Relaxed crystal structures

Ga(NO2)(NO3)4 (I-4), relaxed in HSE06+D3:
{"group": "I-4", "cell": {"a": 9.383, "c": 5.957}, "sites": [["Ga", "2a", 0, 0, 0], ["N", "2c", 0, 0.5, 0.25], ["N", "8g", 0.1535, 0.162, 0.2864], ["O", "4f", 0, 0.5, 0.0644], ["O", "8g", 0.0379, 0.1669, 0.1603], ["O", "8g", 0.0474, 0.7887, 0.6899], ["O", "8g", 0.1903, 0.2733, 0.3674]]}

BiGa3(NO2)4(NO3)16 (I-4), relaxed in HSE06+D3:
{"group": "I-4", "cell": {"a": 13.271, "c": 12.238}, "sites": [["Bi", "2a", 0, 0, 0], ["Ga", "2b", 0, 0, 0.5], ["Ga", "2c", 0, 0.5, 0.25], ["Ga", "2d", 0, 0.5, 0.75], ["N", "8g", 0.0084, 0.1543, 0.3575], ["N", "8g", 0.0083, 0.1644, 0.8467], ["N", "8g", 0.008, 0.6594, 0.1117], ["N", "8g", 0.0093, 0.6497, 0.6018], ["N", "8g", 0.2453, 0.7511, 0.6003], ["O", "8g", 0.0111, 0.2343, 0.7852], ["O", "8g", 0.0456, 0.2273, 0.3159], ["O", "8g", 0.0483, 0.7191, 0.5549], ["O", "8g", 0.0483, 0.7321, 0.0723], ["O", "8g", 0.0664, 0.601, 0.1717], ["O", "8g", 0.0663, 0.8945, 0.8513], ["O", "8g", 0.0671, 0.103, 0.4247], ["O", "8g", 0.0682, 0.5971, 0.667], ["O", "8g", 0.0768, 0.8765, 0.344], ["O", "8g", 0.0782, 0.3759, 0.5943], ["O", "8g", 0.0793, 0.3648, 0.1006], ["O", "8g", 0.0808, 0.1455, 0.9113], ["O", "8g", 0.2372, 0.2495, 0.489], ["O", "8g", 0.2405, 0.2593, 0.8103]]}

Ga3(NO2)4(NO3)16As (I-4), relaxed in HSE06+D3:
{"group": "I-4", "cell": {"a": 13.227, "c": 12.129}, "sites": [["Ga", "2a", 0, 0, 0], ["Ga", "2b", 0, 0, 0.5], ["Ga", "2c", 0, 0.5, 0.25], ["As", "2d", 0, 0.5, 0.75], ["N", "8g", 0.0049, 0.3484, 0.6052], ["N", "8g", 0.0066, 0.3443, 0.1065], ["N", "8g", 0.0088, 0.8431, 0.8576], ["N", "8g", 0.0116, 0.8476, 0.3543], ["N", "8g", 0.2491, 0.2496, 0.6591], ["O", "8g", 0.0052, 0.2764, 0.5459], ["O", "8g", 0.0439, 0.2714, 0.0641], ["O", "8g", 0.0489, 0.7715, 0.8149], ["O", "8g", 0.0508, 0.7773, 0.3085], ["O", "8g", 0.0659, 0.3964, 0.1732], ["O", "8g", 0.0673, 0.5894, 0.6084], ["O", "8g", 0.0671, 0.899, 0.921], ["O", "8g", 0.0703, 0.9019, 0.419], ["O", "8g", 0.0763, 0.1268, 0.3461], ["O", "8g", 0.0779, 0.367, 0.6703], ["O", "8g", 0.0787, 0.1317, 0.847], ["O", "8g", 0.0794, 0.6254, 0.0941], ["O", "8g", 0.2392, 0.2485, 0.5686], ["O", "8g", 0.2402, 0.2498, 0.2495]]}

LuGa3(NO2)4(NO3)16 (I-4), relaxed in HSE06+D3:
{"group": "I-4", "cell": {"a": 13.251, "c": 12.137}, "sites": [["Lu", "2a", 0, 0, 0], ["Ga", "2b", 0, 0, 0.5], ["Ga", "2c", 0, 0.5, 0.25], ["Ga", "2d", 0, 0.5, 0.75], ["N", "8g", 0.0084, 0.1548, 0.3564], ["N", "8g", 0.0076, 0.1572, 0.8525], ["N", "8g", 0.01, 0.6514, 0.603], ["N", "8g", 0.0095, 0.6579, 0.1091], ["N", "8g", 0.2475, 0.7489, 0.5928], ["O", "8g", 0.0094, 0.228, 0.7919], ["O", "8g", 0.0459, 0.2276, 0.3142], ["O", "8g", 0.049, 0.7212, 0.5563], ["O", "8g", 0.05, 0.73, 0.0681], ["O", "8g", 0.0649, 0.9045, 0.8559], ["O", "8g", 0.067, 0.1031, 0.424], ["O", "8g", 0.0674, 0.6008, 0.1715], ["O", "8g", 0.069, 0.5979, 0.6679], ["O", "8g", 0.0772, 0.8756, 0.3431], ["O", "8g", 0.0778, 0.3668, 0.0975], ["O", "8g", 0.0777, 0.3742, 0.5955], ["O", "8g", 0.0789, 0.1387, 0.9196], ["O", "8g", 0.2389, 0.2549, 0.8168], ["O", "8g", 0.2402, 0.2492, 0.4974]]}

Ga3Al(NO2)4(NO3)16 (I-4), no spin, relaxed in HSE06+D3:
{"group": "I-4", "cell": {"a": 13.251, "c": 11.93}, "sites": [["Al", "2a", 0, 0, 0], ["Ga", "2b", 0, 0, 0.5], ["Ga", "2c", 0, 0.5, 0.25], ["Ga", "2d", 0, 0.5, 0.75], ["N", "8g", 0.0058, 0.1574, 0.8579], ["O", "8g", 0.0605, 0.0976, 0.9217], ["O", "8g", 0.9181, 0.1349, 0.8432], ["O", "8g", 0.0485, 0.2294, 0.8191], ["N", "8g", 0.0087, 0.1568, 0.3561], ["O", "8g", 0.0673, 0.1008, 0.4199], ["O", "8g", 0.9218, 0.1303, 0.3438], ["O", "8g", 0.0477, 0.2298, 0.3149], ["N", "8g", 0.0029, 0.6582, 0.1076], ["O", "8g", 0.0638, 0.604, 0.1713], ["O", "8g", 0.9174, 0.6275, 0.0945], ["O", "8g", 0.0386, 0.7335, 0.0682], ["N", "8g", 0, 0.6564, 0.6062], ["O", "8g", 0.0624, 0.6049, 0.6708], ["O", "8g", 0.9148, 0.6238, 0.5954], ["O", "8g", 0.0337, 0.7312, 0.5638], ["N", "8g", 0.2507, 0.2516, 0.3504], ["O", "8g", 0.251, 0.2478, 0.443], ["O", "8g", 0.2502, 0.255, 0.2578]]}

ScGa3(NO2)4(NO3)16 (I-4), relaxed in HSE06+D3:
{"group": "I-4", "cell": {"a": 13.228, "c": 12.095}, "sites": [["Sc", "2a", 0, 0, 0], ["Ga", "2b", 0, 0, 0.5], ["Ga", "2c", 0, 0.5, 0.25], ["Ga", "2d", 0, 0.5, 0.75], ["N", "8g", 0.006, 0.15, 0.1431], ["N", "8g", 0.0082, 0.1556, 0.6441], ["N", "8g", 0.0095, 0.6568, 0.8927], ["N", "8g", 0.0113, 0.6525, 0.3958], ["N", "8g", 0.2475, 0.25, 0.0891], ["O", "8g", 0.0071, 0.2214, 0.2034], ["O", "8g", 0.0463, 0.2282, 0.6864], ["O", "8g", 0.0504, 0.7228, 0.4419], ["O", "8g", 0.0497, 0.7285, 0.9353], ["O", "8g", 0.0654, 0.9131, 0.1401], ["O", "8g", 0.0668, 0.1033, 0.5765], ["O", "8g", 0.0675, 0.601, 0.8287], ["O", "8g", 0.0702, 0.5983, 0.331], ["O", "8g", 0.077, 0.1318, 0.0752], ["O", "8g", 0.0766, 0.373, 0.4038], ["O", "8g", 0.078, 0.3685, 0.9039], ["O", "8g", 0.0778, 0.8741, 0.6571], ["O", "8g", 0.2371, 0.2507, 0.1798], ["O", "8g", 0.2415, 0.2501, 0.4985]]}

Ga3Sb(NO2)4(NO3)16 (I-4), relaxed in HSE06+D3:
{"group": "I-4", "cell": {"a": 13.249, "c": 12.22}, "sites": [["Ga", "2a", 0, 0, 0], ["Ga", "2b", 0, 0, 0.5], ["Ga", "2c", 0, 0.5, 0.25], ["Sb", "2d", 0, 0.5, 0.75], ["N", "8g", 0.0067, 0.3389, 0.5986], ["N", "8g", 0.007, 0.3452, 0.1073], ["N", "8g", 0.0082, 0.8413, 0.8605], ["N", "8g", 0.0098, 0.8494, 0.3526], ["N", "8g", 0.2464, 0.7492, 0.3476], ["O", "8g", 0.0078, 0.2678, 0.5385], ["O", "8g", 0.0439, 0.2722, 0.0653], ["O", "8g", 0.0484, 0.769, 0.8199], ["O", "8g", 0.0489, 0.7798, 0.306], ["O", "8g", 0.0663, 0.3967, 0.174], ["O", "8g", 0.0671, 0.601, 0.6031], ["O", "8g", 0.0667, 0.899, 0.9214], ["O", "8g", 0.0688, 0.9027, 0.4174], ["O", "8g", 0.0779, 0.1251, 0.3452], ["O", "8g", 0.0793, 0.1342, 0.8499], ["O", "8g", 0.0785, 0.6239, 0.0947], ["O", "8g", 0.0801, 0.3579, 0.6623], ["O", "8g", 0.2383, 0.2504, 0.242], ["O", "8g", 0.241, 0.2428, 0.5627]]}

Ga3(BN4O12)(NO2)4(NO3)12 (I-4), relaxed in HSE06+D3:
{"group": "I-4", "cell": {"a": 13.186, "c": 12.011}, "sites": [["Ga", "2a", 0, 0, 0], ["Ga", "2b", 0, 0, 0.5], ["Ga", "2c", 0, 0.5, 0.25], ["B", "2d", 0, 0.5, 0.75], ["N", "8g", 0.002, 0.3545, 0.6221], ["N", "8g", 0.0044, 0.6553, 0.1056], ["N", "8g", 0.0072, 0.8425, 0.3571], ["N", "8g", 0.012, 0.8434, 0.857], ["N", "8g", 0.2476, 0.2481, 0.6517], ["O", "8g", 0.0277, 0.2704, 0.0601], ["O", "8g", 0.0454, 0.7691, 0.3152], ["O", "8g", 0.0519, 0.2827, 0.5936], ["O", "8g", 0.0516, 0.7699, 0.8169], ["O", "8g", 0.053, 0.4211, 0.6858], ["O", "8g", 0.0606, 0.3946, 0.1689], ["O", "8g", 0.0666, 0.8965, 0.4227], ["O", "8g", 0.0699, 0.8997, 0.9214], ["O", "8g", 0.0751, 0.1296, 0.8432], ["O", "8g", 0.0793, 0.1287, 0.3444], ["O", "8g", 0.0845, 0.6282, 0.5979], ["O", "8g", 0.09, 0.6217, 0.0991], ["O", "8g", 0.2389, 0.2499, 0.7433], ["O", "8g", 0.2421, 0.2542, 0.0604]]}

InGa3(NO2)4(NO3)16 (I-4), relaxed in HSE06+D3:
{"group": "I-4", "cell": {"a": 13.228, "c": 12.139}, "sites": [["In", "2a", 0, 0, 0], ["Ga", "2b", 0, 0, 0.5], ["Ga", "2c", 0, 0.5, 0.25], ["Ga", "2d", 0, 0.5, 0.75], ["N", "8g", 0.0056, 0.1527, 0.1456], ["N", "8g", 0.0081, 0.1557, 0.6433], ["N", "8g", 0.0085, 0.6573, 0.8919], ["N", "8g", 0.0112, 0.6521, 0.396], ["N", "8g", 0.2485, 0.2503, 0.0918], ["O", "8g", 0.0084, 0.2239, 0.2059], ["O", "8g", 0.046, 0.2286, 0.6851], ["O", "8g", 0.0485, 0.7291, 0.9342], ["O", "8g", 0.0503, 0.7223, 0.442], ["O", "8g", 0.0668, 0.1033, 0.5763], ["O", "8g", 0.0669, 0.6013, 0.8287], ["O", "8g", 0.0676, 0.9082, 0.1421], ["O", "8g", 0.07, 0.5982, 0.3311], ["O", "8g", 0.0774, 0.1332, 0.0789], ["O", "8g", 0.0766, 0.3736, 0.4042], ["O", "8g", 0.0779, 0.8742, 0.6565], ["O", "8g", 0.079, 0.3681, 0.9028], ["O", "8g", 0.2377, 0.2514, 0.182], ["O", "8g", 0.24, 0.2504, 0.5016]]}
